Relaxed surfaces of WCa5YO7F5 (P1)

Miller indices refer to the conventional cell with roughly a = 6.4 Å, b = 6.4 Å, c = 6.4 Å, alpha = 98.4°, beta = 98.4°, gamma = 98.4°. A slab's termination, or an adsorbate's site, needn't be the most stable one. Unless it was free, the lattice is the bulk crystal's, which may come from another functional.

A (111) slab (20 Ca, 20 F, 28 O, 4 W and 4 Y atoms), relaxed in r2SCAN+rVV10 with the first 32 atoms held:
76
Lattice="9.7014 0 0 -4.7498 8.4802 0 0 0 26.7935" pbc="T T F"
F 4.216 0.951 11.217
O 6.887 3.119 11.182
F 3.637 4.395 11.2
Y 6.529 1.151 11.763
Ca 2.565 2.333 11.78
Ca 5.722 4.992 11.759
W 0.037 0.003 11.873
Ca -0.727 3.395 11.888
Ca -1.485 7.451 11.946
Ca 2.423 6.143 12.022
F 1.324 4.042 12.519
F 0.795 7.622 12.454
F -1.868 5.365 12.56
O 1.6 0.341 12.904
O 8.601 1.215 12.896
O 4.503 6.947 12.873
O 5.962 1.615 13.89
O 5.426 4.368 13.947
O 3.261 2.543 13.966
F -0.594 3.782 14.337
O 2.078 5.949 14.302
F -1.173 7.226 14.32
Y 1.719 3.981 14.883
Ca -2.245 5.163 14.9
Ca 0.912 7.822 14.879
W 4.929 2.833 14.993
Ca 4.164 6.225 15.008
Ca 2.363 0.493 15.142
Ca 8.157 1.801 15.066
F 0.735 1.972 15.574
F -3.486 6.872 15.639
F 3.023 8.196 15.68
O 1.247 4.46 7.747
O -1.558 5.289 7.817
O 0.567 7.233 7.799
O 1.953 0.245 8.103
F 8.446 1.512 8.119
F 4.295 6.628 8.12
Ca 0.854 2.14 8.6
W 0.125 5.619 8.647
Y -3.088 6.771 8.68
Ca 2.603 7.976 8.683
Ca 4.025 0.428 8.819
Ca 3.25 4.726 8.912
Ca 7.384 3.323 8.974
F 5.586 4.682 9.24
F 6.084 1.253 9.349
F 3.006 2.551 9.368
O -0.338 4.098 9.807
O 1.673 6.037 9.836
O -1.1 6.875 9.819
O 0.567 1.512 10.829
O -3.729 7.227 10.793
O 3.314 8.227 10.865
O 4.407 1.324 16.031
O 6.509 3.142 16.034
O 3.828 4.079 16.032
O 1.199 4.454 17.015
O -1.57 5.327 17.049
O 0.558 7.221 17.07
O 1.957 0.277 17.542
F 8.538 1.526 17.55
F 4.315 6.713 17.633
Ca 0.929 2.301 17.925
Y -3.02 6.704 17.907
Ca 2.488 8.02 17.937
Ca 4.086 0.585 18.168
Ca 7.28 3.331 18.172
Ca 3.355 4.654 18.163
W 0.127 5.661 18.224
F 6.157 1.332 18.778
F 3.019 2.584 18.821
F 5.678 4.801 18.789
O -0.362 4.056 19.036
O 1.714 6.061 19.089
O -1.09 6.816 19.1

A (001) slab (10 Ca, 10 F, 14 O, 2 W and 2 Y atoms), relaxed in r2SCAN+rVV10 with the first 14 atoms held:
38
Lattice="6.3937 0 0 -0.9335 6.3865 0 0 0 27.1286" pbc="T T F"
Ca 0.239 2.561 11.206
F 2.298 1.457 11.632
Ca 1.699 5.744 12.226
O 4.026 5.355 12.286
Ca 3.633 2.978 12.881
F 1.504 3.599 13.073
F 5.684 2.139 13.193
F 3.457 0.834 13.936
F 0.308 5.617 14.105
Ca 5.544 0.006 14.334
O 4.269 3.947 14.873
Y 0.12 3.465 15.01
O 0.438 1.483 15.567
Ca 2.425 0.409 15.878
F 4.572 1.931 7.661
F 2.108 0.211 7.789
Ca 0.034 1.031 8.147
O 5.173 5.151 8.645
Y 0.943 4.701 8.891
O 1.265 2.649 9.112
Ca 3.337 1.616 9.426
O 2.662 5.536 9.988
O 5.68 0.729 10.314
W 4.505 5.231 10.45
O 4.306 3.339 10.627
O 0.045 4.904 10.898
O 1.779 4.383 16.217
O 3.832 5.979 16.535
W 3.666 4.117 16.739
O 3.442 2.196 16.866
O 5.539 3.815 17.123
Ca 5.731 1.39 17.611
F 1.508 0.303 18.078
Ca 0.856 4.537 18.336
O 3.104 4.173 18.529
Ca 2.783 1.975 19.016
F 0.67 2.578 19.256
F 4.575 0.965 19.464

A (101) slab (15 Ca, 15 F, 21 O, 3 W and 3 Y atoms), relaxed in r2SCAN+rVV10 with the first 20 atoms held:
57
Lattice="6.4544 0 0 -0.0902 9.701 0 0 0 28.5818" pbc="T T F"
Ca 0.055 5.723 12.527
F 1.294 1.336 12.733
O 4.038 6 12.76
Ca 5.659 2.416 13.313
O 3.288 3.292 13.276
F 0.095 7.834 13.409
Ca 4.423 8.198 13.879
O 1.661 5.441 14.141
F 2.328 9.13 14.198
W 3.515 4.961 14.315
F 4.588 0.777 14.407
O 5.348 4.493 14.448
Y 2.486 1.742 14.773
O 0.479 2.082 15.216
O 3.702 6.526 15.38
Ca 1.406 7.47 15.359
O 2.958 3.819 15.797
F 5.765 8.522 15.849
Ca 0.56 4.169 15.967
Ca 5.584 0.904 16.626
F 0.856 8.486 7.659
Ca 0.84 0.71 8.625
O 4.996 1.198 8.771
O 4.231 8.106 9.247
F 0.981 2.823 9.271
Ca -0.005 7.374 9.275
Ca 5.365 3.243 9.905
O 2.591 0.536 10.048
F 3.325 4.324 10.15
W 4.44 0.094 10.165
F 5.51 5.567 10.188
O 6.228 9.337 10.423
Y 3.45 6.595 10.729
O 1.394 6.872 10.968
Ca 2.38 2.613 11.222
O 4.624 1.638 11.337
F 0.283 3.65 11.738
O 3.81 8.63 11.736
Ca 1.481 8.983 11.896
O 3.164 1.209 16.835
F 0.327 6.204 16.831
O 2.331 8.198 17.307
Ca 4.702 7.28 17.493
F 5.628 3.027 17.696
Ca 3.459 3.38 17.926
O 0.778 0.608 18.206
F 1.392 4.334 18.439
W 2.67 0.161 18.455
F 3.586 5.604 18.49
O 4.405 9.415 18.521
Y 1.553 6.721 18.747
O 6.088 7.098 19.292
O 2.778 1.764 19.413
Ca 0.615 2.487 19.431
O 2.048 8.681 19.825
Ca 6.115 9.14 20.007
F 6.144 1.413 20.994

A (2-10) slab (20 Ca, 20 F, 28 O, 4 W and 4 Y atoms), relaxed in r2SCAN+rVV10 with the first 34 atoms held:
76
Lattice="6.4554 0 0 2.9253 13.232 0 0 0 26.5553" pbc="T T F"
F 3.166 9.559 10.989
F 3.074 1.917 11.056
O 6.928 3.858 11.281
O 2.861 5.272 11.364
Y 4.49 0.04 11.528
Ca 0.931 1.659 11.66
Ca 4.588 3.689 11.719
W 7.486 5.607 11.758
Ca 3.923 7.467 11.831
Ca 7.47 9.575 11.772
Ca 4.074 11.27 12.048
O 8.03 7.394 12.213
O 5.599 5.943 12.253
O 5.343 1.656 12.528
F 5.359 9.279 12.457
F 5.311 13.135 12.642
O 8.217 11.676 12.895
O 1.195 5.199 13.66
F 4.212 3.806 13.926
F 1.255 1.948 13.994
F 4.089 7.539 14.061
O 7.943 9.48 14.286
O 3.876 10.893 14.369
Y 5.504 5.662 14.533
Ca 1.946 7.28 14.665
Ca 5.603 9.31 14.724
Ca 5.56 1.965 14.777
W 8.501 11.228 14.763
Ca 4.937 13.088 14.836
Ca 2.164 3.66 15.053
O 9.045 13.016 15.218
O 6.614 11.565 15.258
F 3.448 1.668 15.462
O 6.358 7.278 15.533
F 5.313 5.756 7.849
O 2.05 7.452 7.799
F 5.191 9.542 7.784
O 8.879 11.676 8.032
F 2.104 3.881 8.066
O 4.791 12.914 8.428
Y 6.549 7.705 8.517
Ca 3.006 9.267 8.626
Ca 6.534 11.294 8.591
Ca 2.923 1.864 8.767
Ca 3.111 5.788 8.812
O 0.443 1.765 8.87
Ca 6.502 4.113 8.917
W 3.031 13.156 8.919
O 4.646 0.35 9.221
F 4.396 3.585 9.393
O 7.345 9.433 9.481
F 4.377 7.561 9.62
O 7.171 6.081 9.916
O 3.161 12.827 10.701
F 6.064 11.505 10.792
F 3.439 5.514 15.668
O 6.337 3.93 15.761
O 8.727 10.82 16.581
F 5.029 9.373 16.862
F 2.056 0.109 17.038
F 2.178 7.421 17.007
O 1.971 3.408 17.299
W 6.518 3.74 17.611
Y 6.446 11.163 17.67
Ca 2.934 12.817 17.722
Ca 3.618 1.683 17.82
Ca 6.378 7.614 17.825
O 4.723 4.029 17.944
Ca 2.973 5.493 17.946
O 6.291 1.978 17.998
Ca 3.024 9.275 18.102
O 7.328 12.95 18.343
O 7.076 5.265 18.474
F 4.251 7.26 18.641
O 7.316 9.456 18.571
F 4.303 11.195 18.641
